Relaxed structures from a DFT study of these cases:
- a 2-atom Mo cluster on α-cristobalite SiO2(101) with 4.9 Si-CH3 per nm²
- a single Mo adatom on α-cristobalite SiO2(101) with 4.9 Si-CH3 per nm²
- a 3-atom Mo cluster on α-cristobalite SiO2(101) with 4.9 Si-CH3 per nm²
- a 4-atom Mo cluster on α-cristobalite SiO2(101) with 4.9 Si-CH3 per nm²
- a 5-atom Mo cluster on α-cristobalite SiO2(101) with 4.9 Si-CH3 per nm²
- a 6-atom Mo cluster on α-cristobalite SiO2(101) with 4.9 Si-CH3 per nm²

They can include metastable forms and reference structures, such as a clean host or a free molecule. Learned potentials proposed many of the starting structures, and made any amorphous part.

A slab (C8H32Mo2O56Si32), relaxed in r2SCAN+rVV10 with the first 40 atoms held:
130
Lattice="12.8567 0 0 -2.0524 12.6918 0 0 0 27.8" pbc="T T F"
H 7.08 2.814 2
H 3.353 5.987 2
H -0.375 9.16 2
H 8.755 12.333 2
H 1.73 0.184 2.474
H 10.859 3.357 2.474
H 7.132 6.53 2.474
H 3.405 9.703 2.474
O 5.86 1.102 3.332
O 2.133 4.275 3.332
O 11.262 7.448 3.332
O 7.535 10.621 3.332
Si 6.589 2.542 3.355
Si 2.862 5.715 3.355
Si -0.866 8.888 3.355
Si 8.264 12.061 3.355
Si 2.254 0.294 3.843
O 9.266 0.518 3.774
Si 11.383 3.467 3.843
O 5.539 3.691 3.774
Si 7.656 6.64 3.843
O 1.812 6.864 3.774
Si 3.929 9.813 3.843
O 10.942 10.037 3.774
O 0 2.816 3.898
O 9.129 5.989 3.898
O 5.402 9.162 3.898
O 1.675 12.335 3.898
Si 5.232 0.017 4.345
O 2.383 1.84 4.29
Si 1.505 3.19 4.345
O 11.512 5.013 4.29
Si 10.634 6.363 4.345
O 7.785 8.186 4.29
Si 6.907 9.536 4.345
O 4.058 11.359 4.29
O 7.806 2.577 4.414
O 4.078 5.75 4.414
O 0.351 8.923 4.414
O 9.48 12.096 4.414
Si 9.103 1.72 4.841
Si 5.376 4.893 4.841
Si 1.648 8.066 4.841
Si 10.778 11.24 4.841
O 10.409 2.672 4.865
O 6.681 5.846 4.865
O 2.953 9.019 4.865
O -0.773 12.192 4.865
O 5.279 0.639 5.84
O 1.542 3.8 5.845
O 10.678 6.978 5.841
O 6.948 10.149 5.842
O 8.888 1.117 6.319
O 5.164 4.292 6.32
O 1.437 7.465 6.32
O 10.57 10.65 6.325
Si 4.755 0.347 7.337
Si 1.024 3.518 7.347
Si 10.153 6.689 7.339
Si 6.423 9.863 7.34
O 1.964 11.603 7.331
O 0.288 2.081 7.373
O 9.414 5.256 7.353
O 5.679 8.432 7.358
O 11.011 0.579 7.799
Si 9.546 1.258 7.784
O 3.709 1.49 7.788
O 7.289 3.755 7.803
Si 5.823 4.43 7.786
O -0.016 4.669 7.79
O 3.558 6.924 7.808
Si 2.093 7.599 7.787
O 9.106 7.837 7.774
O -0.167 10.112 7.814
Si -1.637 10.779 7.796
O 5.386 11.018 7.778
O 9.7 2.805 8.228
O 5.97 5.979 8.232
O 2.245 9.151 8.228
Si 8.776 4.138 8.339
Si 5.044 7.31 8.343
Si 1.33 10.487 8.319
O -1.494 12.323 8.267
O 5.965 0.372 8.411
Si 12.489 0.968 8.352
O 2.248 3.554 8.406
O 11.368 6.726 8.408
O 7.641 9.896 8.407
O 8.583 0.499 8.832
O 4.865 3.664 8.832
O 1.129 6.845 8.835
Si 8.952 9.044 8.85
O 10.259 10.002 8.829
Si 3.558 2.704 8.859
Si -0.175 5.88 8.863
Si 5.231 12.222 8.86
C 12.363 1.554 10.096
C 8.684 4.719 10.087
C 4.951 7.888 10.092
C 1.247 11.103 10.059
H 0.516 11.921 10.08
H 11.589 2.321 10.17
H 7.867 5.435 10.191
H 4.133 8.602 10.198
H 9.6 5.206 10.422
H 5.866 8.378 10.427
H 2.19 11.494 10.441
H 0.435 1.981 10.478
C 3.384 2.096 10.588
C -0.346 5.277 10.593
C 8.773 8.422 10.575
C 5.072 11.601 10.585
H 2.55 1.403 10.709
H 11.698 4.56 10.71
H 7.974 7.689 10.688
H 0.906 10.3 10.723
H 4.285 10.854 10.693
H 12.068 0.727 10.751
H 8.479 3.879 10.755
H 4.75 7.046 10.759
H 4.296 1.578 10.893
H 0.58 4.788 10.905
H 9.709 7.952 10.889
H 6.013 11.139 10.893
H 3.229 2.932 11.274
H -0.527 6.113 11.272
H 8.568 9.26 11.251
H 4.865 12.422 11.274
Mo -1.071 11.52 12.205
Mo 10.844 9.931 13.001

A slab (C8H32Mo2O56Si32), relaxed in r2SCAN+rVV10 with the first 40 atoms held:
130
Lattice="12.8567 0 0 -2.0524 12.6918 0 0 0 27.8" pbc="T T F"
H 7.08 2.814 2
H 3.353 5.987 2
H -0.375 9.16 2
H 8.755 12.333 2
H 1.73 0.184 2.474
H 10.859 3.357 2.474
H 7.132 6.53 2.474
H 3.405 9.703 2.474
O 5.86 1.102 3.332
O 2.133 4.275 3.332
O 11.262 7.448 3.332
O 7.535 10.621 3.332
Si 6.589 2.542 3.355
Si 2.862 5.715 3.355
Si -0.866 8.888 3.355
Si 8.264 12.061 3.355
Si 2.254 0.294 3.843
O 9.266 0.518 3.774
Si 11.383 3.467 3.843
O 5.539 3.691 3.774
Si 7.656 6.64 3.843
O 1.812 6.864 3.774
Si 3.929 9.813 3.843
O 10.942 10.037 3.774
O 0 2.816 3.898
O 9.129 5.989 3.898
O 5.402 9.162 3.898
O 1.675 12.335 3.898
Si 5.232 0.017 4.345
O 2.383 1.84 4.29
Si 1.505 3.19 4.345
O 11.512 5.013 4.29
Si 10.634 6.363 4.345
O 7.785 8.186 4.29
Si 6.907 9.536 4.345
O 4.058 11.359 4.29
O 7.806 2.577 4.414
O 4.078 5.75 4.414
O 0.351 8.923 4.414
O 9.48 12.096 4.414
Si 9.103 1.72 4.841
Si 5.375 4.893 4.842
Si 1.648 8.066 4.84
Si 10.778 11.24 4.843
O 10.408 2.672 4.865
O 6.68 5.846 4.865
O 2.953 9.019 4.865
O -0.773 12.191 4.864
O 5.281 0.638 5.84
O 1.547 3.811 5.839
O 10.677 6.976 5.842
O 6.947 10.148 5.843
O 8.889 1.118 6.319
O 5.163 4.294 6.322
O 1.434 7.462 6.317
O 10.569 10.65 6.328
Si 4.75 0.353 7.335
O 0.27 2.095 7.342
Si 1.016 3.526 7.336
Si 10.148 6.7 7.341
Si 6.419 9.869 7.342
O 1.949 11.614 7.335
O 9.395 5.274 7.364
O 5.673 8.439 7.363
O 11.007 0.586 7.813
Si 9.543 1.265 7.786
O 3.707 1.504 7.772
O 7.279 3.756 7.816
Si 5.815 4.434 7.791
O -0.017 4.683 7.779
O 3.554 6.927 7.812
Si 2.089 7.602 7.784
O 9.115 7.864 7.768
O -0.178 10.116 7.827
Si -1.644 10.797 7.8
O 5.383 11.028 7.774
O 9.694 2.816 8.221
O 5.964 5.983 8.235
O 2.241 9.157 8.216
O -1.49 12.344 8.248
Si 12.492 0.987 8.344
Si 8.767 4.145 8.345
Si 5.04 7.316 8.347
Si 1.323 10.489 8.315
O 5.955 0.375 8.415
O 2.232 3.554 8.405
O 11.363 6.732 8.409
O 7.633 9.904 8.413
O 8.574 0.512 8.833
O 4.848 3.673 8.836
O 1.123 6.856 8.835
O 10.247 10.034 8.842
Si 3.545 2.708 8.852
Si -0.179 5.886 8.861
Si 8.95 9.06 8.855
Si 5.226 12.229 8.857
C 12.391 1.607 10.076
C 8.682 4.712 10.098
C 4.948 7.891 10.097
C 1.256 11.077 10.07
H 0.449 11.818 10.138
H 11.545 2.291 10.17
H 7.861 5.421 10.213
H 4.136 8.613 10.202
H 0.432 2.139 10.393
H 9.597 5.204 10.429
H 5.868 8.371 10.434
H 2.185 11.534 10.414
C 3.359 2.071 10.572
C -0.346 5.275 10.588
C 8.777 8.422 10.574
C 5.068 11.605 10.582
H 2.52 1.377 10.661
H 11.71 4.545 10.699
H 7.99 7.674 10.667
H 1.013 10.221 10.712
H 4.277 10.863 10.689
H 12.239 0.776 10.772
H 8.489 3.865 10.761
H 4.736 7.051 10.762
H 4.268 1.546 10.874
H 0.585 4.799 10.902
H 9.716 7.967 10.895
H 6.006 11.136 10.887
H 3.195 2.889 11.276
H -0.542 6.106 11.269
H 8.551 9.241 11.264
H 4.866 12.426 11.273
Mo -0.233 11.569 12.625
Mo 10.674 11.086 12.702

A slab (C8H32Mo2O56Si32), relaxed in r2SCAN+rVV10 with the first 40 atoms held:
130
Lattice="12.8567 0 0 -2.0524 12.6918 0 0 0 27.8" pbc="T T F"
H 7.08 2.814 2
H 3.353 5.987 2
H -0.375 9.16 2
H 8.755 12.333 2
H 1.73 0.184 2.474
H 10.859 3.357 2.474
H 7.132 6.53 2.474
H 3.405 9.703 2.474
O 5.86 1.102 3.332
O 2.133 4.275 3.332
O 11.262 7.448 3.332
O 7.535 10.621 3.332
Si 6.589 2.542 3.355
Si 2.862 5.715 3.355
Si -0.866 8.888 3.355
Si 8.264 12.061 3.355
Si 2.254 0.294 3.843
O 9.266 0.518 3.774
Si 11.383 3.467 3.843
O 5.539 3.691 3.774
Si 7.656 6.64 3.843
O 1.812 6.864 3.774
Si 3.929 9.813 3.843
O 10.942 10.037 3.774
O 0 2.816 3.898
O 9.129 5.989 3.898
O 5.402 9.162 3.898
O 1.675 12.335 3.898
Si 5.232 0.017 4.345
O 2.383 1.84 4.29
Si 1.505 3.19 4.345
O 11.512 5.013 4.29
Si 10.634 6.363 4.345
O 7.785 8.186 4.29
Si 6.907 9.536 4.345
O 4.058 11.359 4.29
O 7.806 2.577 4.414
O 4.078 5.75 4.414
O 0.351 8.923 4.414
O 9.48 12.096 4.414
Si 9.102 1.719 4.847
Si 5.375 4.893 4.84
Si 1.648 8.066 4.843
Si 10.778 11.239 4.839
O 10.409 2.67 4.867
O 6.68 5.846 4.865
O 2.954 9.019 4.864
O -0.774 12.191 4.865
O 5.266 0.639 5.837
O 1.556 3.818 5.837
O 10.67 6.992 5.837
O 6.972 10.139 5.841
O 8.902 1.137 6.346
O 5.16 4.287 6.315
O 1.435 7.478 6.327
O 10.558 10.637 6.316
Si 4.746 0.396 7.343
O 0.247 2.128 7.329
Si 1.012 3.552 7.332
O 9.382 5.301 7.349
Si 10.137 6.728 7.338
Si 6.432 9.913 7.341
O 5.633 8.517 7.42
O 1.962 11.653 7.416
O 5.434 11.134 7.689
Si 9.547 1.314 7.814
O 3.717 1.562 7.765
O 7.268 3.78 7.825
Si 5.809 4.469 7.781
O -0.02 4.717 7.755
O 3.546 6.953 7.826
Si 2.082 7.631 7.799
O 9.11 7.896 7.775
O -0.167 10.129 7.795
Si -1.634 10.801 7.777
O 11.005 0.63 7.893
O 5.978 6.03 8.171
O 2.239 9.183 8.237
O -1.478 12.359 8.185
Si 12.527 1.005 8.344
O 9.676 2.859 8.26
O 5.987 0.465 8.386
O 2.21 3.569 8.422
Si 8.747 4.199 8.358
O 11.353 6.755 8.406
Si 5.032 7.339 8.361
O 7.639 9.95 8.419
Si 1.308 10.511 8.365
O 4.826 3.752 8.838
O 1.11 6.88 8.844
O 10.259 10.064 8.838
Si 5.21 12.263 8.827
O 8.588 0.548 8.904
Si 3.547 2.753 8.862
Si -0.19 5.906 8.853
Si 8.956 9.096 8.864
C 12.559 1.588 10.092
C 8.648 4.822 10.085
C 4.957 7.813 10.142
C 1.172 11.056 10.122
H 7.834 5.545 10.165
H 0.337 11.752 10.223
H 0.625 2.115 10.338
H 11.733 2.281 10.284
H 4.1 8.463 10.325
H 9.565 5.306 10.421
H 4.156 10.727 10.38
H 5.852 8.335 10.482
C 4.939 11.485 10.47
H 2.068 11.557 10.49
C 3.421 2.108 10.58
C -0.375 5.263 10.567
C 8.786 8.488 10.591
H 2.673 1.323 10.687
H 11.664 4.548 10.662
H 7.976 7.771 10.71
H 12.46 0.751 10.791
H 8.435 3.991 10.767
H 4.832 6.918 10.757
H 0.97 10.2 10.769
H 5.839 10.974 10.826
H 4.388 1.695 10.878
H 0.545 4.764 10.878
H 9.713 8 10.902
H 4.642 12.206 11.234
Mo 9.552 0.734 11.289
H 3.177 2.91 11.28
H -0.56 6.083 11.265
H 8.607 9.325 11.27
Mo 8.864 1.887 12.79

A slab (C8H32Mo2O56Si32), relaxed in r2SCAN+rVV10 with the first 40 atoms held:
130
Lattice="12.8567 0 0 -2.0524 12.6918 0 0 0 27.8" pbc="T T F"
H 7.08 2.814 2
H 3.353 5.987 2
H -0.375 9.16 2
H 8.755 12.333 2
H 1.73 0.184 2.474
H 10.859 3.357 2.474
H 7.132 6.53 2.474
H 3.405 9.703 2.474
O 5.86 1.102 3.332
O 2.133 4.275 3.332
O 11.262 7.448 3.332
O 7.535 10.621 3.332
Si 6.589 2.542 3.355
Si 2.862 5.715 3.355
Si -0.866 8.888 3.355
Si 8.264 12.061 3.355
Si 2.254 0.294 3.843
O 9.266 0.518 3.774
Si 11.383 3.467 3.843
O 5.539 3.691 3.774
Si 7.656 6.64 3.843
O 1.812 6.864 3.774
Si 3.929 9.813 3.843
O 10.942 10.037 3.774
O 0 2.816 3.898
O 9.129 5.989 3.898
O 5.402 9.162 3.898
O 1.675 12.335 3.898
Si 5.232 0.017 4.345
O 2.383 1.84 4.29
Si 1.505 3.19 4.345
O 11.512 5.013 4.29
Si 10.634 6.363 4.345
O 7.785 8.186 4.29
Si 6.907 9.536 4.345
O 4.058 11.359 4.29
O 7.806 2.577 4.414
O 4.078 5.75 4.414
O 0.351 8.923 4.414
O 9.48 12.096 4.414
Si 9.102 1.72 4.844
Si 5.375 4.892 4.84
Si 1.647 8.065 4.847
Si 10.777 11.239 4.84
O 10.408 2.673 4.866
O 6.681 5.845 4.866
O 2.954 9.016 4.868
O -0.775 12.192 4.865
O 5.269 0.646 5.837
O 1.571 3.794 5.841
O 10.668 6.985 5.837
O 6.958 10.165 5.837
O 8.889 1.131 6.327
O 5.155 4.291 6.317
O 1.445 7.483 6.346
O 10.562 10.632 6.315
Si 4.736 0.381 7.338
Si 1.03 3.567 7.341
Si 10.149 6.741 7.344
O 5.652 8.472 7.327
Si 6.415 9.897 7.332
O 0.233 2.17 7.421
O 9.419 5.305 7.415
O 1.93 11.644 7.351
O 0.032 4.788 7.689
O 11.003 0.605 7.825
Si 9.538 1.283 7.798
O 3.707 1.547 7.776
O 7.289 3.781 7.795
Si 5.822 4.453 7.777
Si 2.093 7.658 7.813
O 9.119 7.906 7.766
O -0.184 10.123 7.825
Si -1.644 10.813 7.781
O 5.381 11.059 7.758
O 3.551 6.973 7.889
O 9.695 2.835 8.237
O 5.977 6.011 8.189
O -1.474 12.374 8.171
Si 5.072 7.349 8.341
O 2.223 9.202 8.265
O 5.952 0.409 8.406
Si 12.489 0.992 8.36
O 2.238 3.604 8.42
Si 8.764 4.163 8.364
O 11.39 6.812 8.386
O 7.613 9.915 8.422
Si 1.294 10.543 8.36
O 8.567 0.531 8.844
O 4.859 3.715 8.84
Si -0.192 5.916 8.829
O 10.23 10.096 8.839
Si 3.554 2.748 8.864
O 1.135 6.893 8.905
Si 8.95 9.098 8.862
Si 5.214 12.251 8.854
C 12.413 1.464 10.142
C 8.629 4.708 10.122
C 5.101 7.937 10.088
C 1.194 11.165 10.088
H 7.795 5.407 10.222
H 0.378 11.886 10.167
H 11.553 2.11 10.326
H 6.028 8.455 10.339
H 4.282 8.642 10.272
H 11.613 4.375 10.376
H 2.111 11.652 10.421
H 0.449 1.991 10.481
C -0.465 5.136 10.471
H 9.526 5.207 10.489
C 3.383 2.141 10.591
C 8.823 8.455 10.581
C 5.028 11.612 10.569
H 2.573 1.423 10.71
H 8.076 7.669 10.689
H 4.207 10.902 10.669
H 12.293 0.569 10.757
H 8.425 3.852 10.769
H 0.437 4.633 10.831
H 4.99 7.104 10.789
H 0.985 10.334 10.771
H 4.31 1.653 10.904
H 9.79 8.043 10.88
H 5.947 11.108 10.879
H -0.768 5.857 11.232
H 3.203 2.978 11.27
Mo 2.12 7.119 11.282
H 8.578 9.258 11.279
H 4.851 12.435 11.265
Mo 1.377 8.164 12.833

A slab (C8H32Mo2O56Si32, net moment 2 μB), relaxed in r2SCAN+rVV10 with the first 40 atoms held:
130
Lattice="12.8567 0 0 -2.0524 12.6918 0 0 0 27.8" pbc="T T F"
H 7.08 2.814 2
H 3.353 5.987 2
H -0.375 9.16 2
H 8.755 12.333 2
H 1.73 0.184 2.474
H 10.859 3.357 2.474
H 7.132 6.53 2.474
H 3.405 9.703 2.474
O 5.86 1.102 3.332
O 2.133 4.275 3.332
O 11.262 7.448 3.332
O 7.535 10.621 3.332
Si 6.589 2.542 3.355
Si 2.862 5.715 3.355
Si -0.866 8.888 3.355
Si 8.264 12.061 3.355
Si 2.254 0.294 3.843
O 9.266 0.518 3.774
Si 11.383 3.467 3.843
O 5.539 3.691 3.774
Si 7.656 6.64 3.843
O 1.812 6.864 3.774
Si 3.929 9.813 3.843
O 10.942 10.037 3.774
O 0 2.816 3.898
O 9.129 5.989 3.898
O 5.402 9.162 3.898
O 1.675 12.335 3.898
Si 5.232 0.017 4.345
O 2.383 1.84 4.29
Si 1.505 3.19 4.345
O 11.512 5.013 4.29
Si 10.634 6.363 4.345
O 7.785 8.186 4.29
Si 6.907 9.536 4.345
O 4.058 11.359 4.29
O 7.806 2.577 4.414
O 4.078 5.75 4.414
O 0.351 8.923 4.414
O 9.48 12.096 4.414
Si 9.102 1.718 4.84
Si 5.376 4.893 4.843
Si 1.649 8.068 4.839
Si 10.778 11.238 4.844
O 10.405 2.673 4.869
O 6.681 5.846 4.866
O 2.955 9.02 4.864
O -0.773 12.19 4.863
O 5.272 0.644 5.836
O 1.525 3.827 5.836
O 10.679 6.989 5.839
O 6.969 10.148 5.839
O 8.888 1.112 6.327
O 5.183 4.287 6.324
O 1.444 7.469 6.318
O 10.567 10.631 6.319
Si 4.745 0.372 7.335
O 0.283 2.1 7.343
Si 1.016 3.532 7.344
Si 10.167 6.72 7.344
Si 6.452 9.873 7.339
O 9.42 5.282 7.355
O 5.703 8.45 7.389
O 1.972 11.625 7.375
O 5.411 11.049 7.73
O 11.06 0.558 7.754
Si 9.608 1.227 7.763
O 3.715 1.525 7.779
O 7.297 3.76 7.84
Si 5.823 4.436 7.798
O -0.027 4.675 7.829
O 3.579 6.945 7.794
Si 2.112 7.622 7.778
O 9.121 7.865 7.793
O -0.157 10.107 7.789
Si -1.62 10.798 7.782
O 9.724 2.822 8.16
O 5.988 5.986 8.227
O 2.261 9.172 8.221
O -1.46 12.342 8.208
Si 8.778 4.176 8.34
Si 1.32 10.496 8.344
O 5.99 0.42 8.379
Si 12.532 0.996 8.386
O 2.256 3.592 8.384
O 11.381 6.747 8.411
Si 5.058 7.316 8.354
O 7.661 9.935 8.41
O 8.608 0.494 8.85
O 4.864 3.68 8.847
O 1.154 6.862 8.824
O 10.282 10.034 8.837
Si 5.21 12.221 8.821
Si 3.545 2.728 8.863
Si -0.157 5.911 8.879
Si 8.974 9.082 8.867
C 12.392 1.65 10.064
C 8.815 4.724 10.109
C 4.954 7.858 10.114
C 1.21 11.067 10.093
H 9.111 5.775 10.156
H 4.106 8.532 10.245
H 0.397 11.791 10.188
H 0.351 2.354 10.282
Mo 10.49 2.779 10.288
H 2.123 11.546 10.447
H 7.807 4.643 10.523
H 5.852 8.376 10.452
H 4.221 10.788 10.531
C 5.003 11.551 10.524
C 3.335 2.104 10.578
C 8.778 8.48 10.595
H 2.473 1.443 10.665
C -0.289 5.423 10.65
H 7.977 7.746 10.697
H 12.438 0.852 10.814
H 4.796 6.994 10.763
H 0.988 10.226 10.755
H 4.226 1.557 10.893
H 0.554 4.789 10.931
H 11.645 4.896 10.929
H 9.708 8.018 10.937
H 5.924 11.075 10.873
Mo 9.243 1.254 11.011
H 9.45 4.269 10.982
H 4.72 12.32 11.249
H 3.194 2.935 11.273
H -0.243 6.326 11.265
H 8.563 9.315 11.265
H 9.556 1.605 12.697

A slab (C8H32Mo2O56Si32), relaxed in PBEsol with the first 40 atoms held:
130
Lattice="12.8567 0 0 -2.0524 12.6918 0 0 0 27.8" pbc="T T F"
H 7.08 2.814 2
H 3.353 5.987 2
H -0.375 9.16 2
H 8.755 12.333 2
H 1.73 0.184 2.474
H 10.859 3.357 2.474
H 7.132 6.53 2.474
H 3.405 9.703 2.474
O 5.86 1.102 3.332
O 2.133 4.275 3.332
O 11.262 7.448 3.332
O 7.535 10.621 3.332
Si 6.589 2.542 3.355
Si 2.862 5.715 3.355
Si -0.866 8.888 3.355
Si 8.264 12.061 3.355
Si 2.254 0.294 3.843
O 9.266 0.518 3.774
Si 11.383 3.467 3.843
O 5.539 3.691 3.774
Si 7.656 6.64 3.843
O 1.812 6.864 3.774
Si 3.929 9.813 3.843
O 10.942 10.037 3.774
O 0 2.816 3.898
O 9.129 5.989 3.898
O 5.402 9.162 3.898
O 1.675 12.335 3.898
Si 5.232 0.017 4.345
O 2.383 1.84 4.29
Si 1.505 3.19 4.345
O 11.512 5.013 4.29
Si 10.634 6.363 4.345
O 7.785 8.186 4.29
Si 6.907 9.536 4.345
O 4.058 11.359 4.29
O 7.806 2.577 4.414
O 4.078 5.75 4.414
O 0.351 8.923 4.414
O 9.48 12.096 4.414
Si 9.106 1.719 4.855
O 10.415 2.674 4.882
Si 5.379 4.892 4.854
O 6.687 5.848 4.882
Si 1.651 8.065 4.855
O 2.96 9.021 4.882
Si 10.781 11.239 4.852
O -0.767 12.194 4.883
O 5.272 0.628 5.854
O 1.543 3.791 5.858
O 10.673 6.973 5.854
O 6.949 10.142 5.856
O 8.893 1.125 6.345
O 5.165 4.296 6.343
O 1.44 7.475 6.347
O 10.563 10.647 6.341
Si 4.758 0.345 7.365
O 0.287 2.076 7.414
Si 1.028 3.514 7.371
O 9.417 5.246 7.389
Si 10.156 6.685 7.364
O 5.679 8.425 7.393
Si 6.429 9.859 7.365
O 1.968 11.595 7.388
O 11.017 0.567 7.843
Si 9.551 1.26 7.822
O 3.703 1.49 7.814
O 7.293 3.741 7.839
Si 5.828 4.431 7.818
O -0.021 4.669 7.807
O 3.562 6.915 7.849
Si 2.096 7.601 7.826
O 9.1 7.833 7.809
O -0.165 10.089 7.827
Si -1.634 10.775 7.815
O 5.383 11.018 7.802
O 9.714 2.805 8.293
O 5.986 5.979 8.285
O 2.253 9.149 8.302
O -1.47 12.319 8.297
O 5.974 0.39 8.442
Si 12.497 0.96 8.405
O 2.249 3.565 8.443
Si 8.776 4.139 8.395
O 11.373 6.736 8.44
Si 5.048 7.311 8.398
O 7.643 9.902 8.446
Si 1.318 10.481 8.377
O 8.592 0.496 8.88
Si 3.559 2.703 8.898
O 4.871 3.666 8.876
Si -0.175 5.873 8.899
O 1.136 6.839 8.881
Si 8.957 9.041 8.895
O 10.267 10.005 8.867
Si 5.232 12.219 8.897
C 8.677 4.721 10.145
C 1.185 11.086 10.126
H 0.489 11.947 10.116
C 12.395 1.508 10.167
H 7.886 5.481 10.235
C 4.96 7.881 10.152
H 11.636 2.297 10.278
H 4.18 8.65 10.252
H 0.493 1.901 10.544
H 9.62 5.167 10.495
H 5.91 8.31 10.503
C 3.391 2.107 10.638
C -0.355 5.268 10.632
C 8.802 8.454 10.639
H 2.137 11.424 10.558
C 5.05 11.608 10.627
H 11.666 4.562 10.748
H 4.232 10.881 10.733
H 12.091 0.657 10.803
H 2.547 1.412 10.776
H 8.422 3.882 10.81
H 4.695 7.039 10.81
H 7.984 7.737 10.798
H 0.768 10.28 10.762
H 4.312 1.585 10.94
H 0.569 4.755 10.943
H 9.748 7.971 10.939
H 5.982 11.115 10.946
H 3.247 2.959 11.32
H -0.518 6.116 11.316
H 8.646 9.323 11.303
H 4.862 12.448 11.314
Mo -0.934 11.547 12.288
Mo 11.027 10.071 13.102

A slab (C8H32Mo2O56Si32), relaxed in rev-vdW-DF2 with the first 40 atoms held:
130
Lattice="12.8567 0 0 -2.0524 12.6918 0 0 0 27.8" pbc="T T F"
H 7.08 2.814 2
H 3.353 5.987 2
H -0.375 9.16 2
H 8.755 12.333 2
H 1.73 0.184 2.474
H 10.859 3.357 2.474
H 7.132 6.53 2.474
H 3.405 9.703 2.474
O 5.86 1.102 3.332
O 2.133 4.275 3.332
O 11.262 7.448 3.332
O 7.535 10.621 3.332
Si 6.589 2.542 3.355
Si 2.862 5.715 3.355
Si -0.866 8.888 3.355
Si 8.264 12.061 3.355
Si 2.254 0.294 3.843
O 9.266 0.518 3.774
Si 11.383 3.467 3.843
O 5.539 3.691 3.774
Si 7.656 6.64 3.843
O 1.812 6.864 3.774
Si 3.929 9.813 3.843
O 10.942 10.037 3.774
O 0 2.816 3.898
O 9.129 5.989 3.898
O 5.402 9.162 3.898
O 1.675 12.335 3.898
Si 5.232 0.017 4.345
O 2.383 1.84 4.29
Si 1.505 3.19 4.345
O 11.512 5.013 4.29
Si 10.634 6.363 4.345
O 7.785 8.186 4.29
Si 6.907 9.536 4.345
O 4.058 11.359 4.29
O 7.806 2.577 4.414
O 4.078 5.75 4.414
O 0.351 8.923 4.414
O 9.48 12.096 4.414
Si 9.104 1.716 4.86
O 10.416 2.672 4.892
Si 5.376 4.889 4.86
O 6.688 5.847 4.892
Si 1.649 8.062 4.859
O 2.961 9.02 4.892
Si 10.779 11.236 4.86
O -0.766 12.193 4.892
O 5.279 0.642 5.854
O 1.546 3.808 5.856
O 10.682 6.983 5.854
O 6.951 10.155 5.855
O 8.879 1.103 6.344
O 5.153 4.276 6.344
O 1.425 7.449 6.344
O 10.554 10.629 6.347
Si 4.747 0.352 7.36
O 0.284 2.076 7.393
Si 1.017 3.524 7.366
O 9.409 5.253 7.382
Si 10.148 6.698 7.361
O 5.677 8.427 7.386
Si 6.418 9.87 7.362
O 1.957 11.596 7.367
O 11.021 0.536 7.822
Si 9.557 1.241 7.815
O 3.684 1.499 7.803
O 7.298 3.711 7.822
Si 5.833 4.413 7.814
O -0.043 4.675 7.806
O 3.568 6.881 7.825
Si 2.103 7.582 7.815
O 9.085 7.85 7.788
O -0.16 10.06 7.824
Si -1.628 10.759 7.82
O 5.36 11.025 7.796
O 9.738 2.796 8.262
O 6.01 5.969 8.264
O 2.282 9.14 8.262
O -1.45 12.311 8.283
Si 12.504 0.948 8.384
Si 8.784 4.122 8.378
Si 5.054 7.293 8.381
Si 1.331 10.466 8.361
O 5.954 0.397 8.457
O 2.234 3.577 8.452
O 11.357 6.749 8.453
O 7.63 9.921 8.452
O 8.589 0.498 8.886
Si 3.547 2.707 8.899
O 4.869 3.664 8.884
Si -0.185 5.881 8.905
O 1.137 6.84 8.886
Si 8.942 9.047 8.896
O 10.264 10.006 8.885
Si 5.22 12.224 8.902
C 12.373 1.512 10.146
C 8.668 4.679 10.142
C 4.935 7.85 10.145
C 1.216 11.043 10.123
H 11.603 2.291 10.235
H 7.855 5.411 10.249
H 4.132 8.593 10.248
H 0.473 11.856 10.176
H 0.457 1.92 10.537
H 9.594 5.144 10.505
H 5.865 8.3 10.515
H 2.162 11.421 10.53
C 3.378 2.092 10.638
C -0.353 5.268 10.643
C 8.766 8.41 10.624
C 5.058 11.598 10.636
H 7.962 7.67 10.729
H 4.262 10.849 10.743
H 12.07 0.667 10.783
H 2.548 1.383 10.76
H 8.438 3.818 10.789
H 11.686 4.546 10.763
H 4.687 6.992 10.788
H 0.873 10.207 10.755
H 4.306 1.585 10.942
H 9.711 7.936 10.932
H 6.005 11.132 10.947
H 0.583 4.776 10.951
H 3.212 2.936 11.326
H -0.531 6.112 11.327
H 8.568 9.245 11.314
H 4.849 12.429 11.326
Mo -0.988 11.335 12.67
Mo 10.986 9.824 13.457
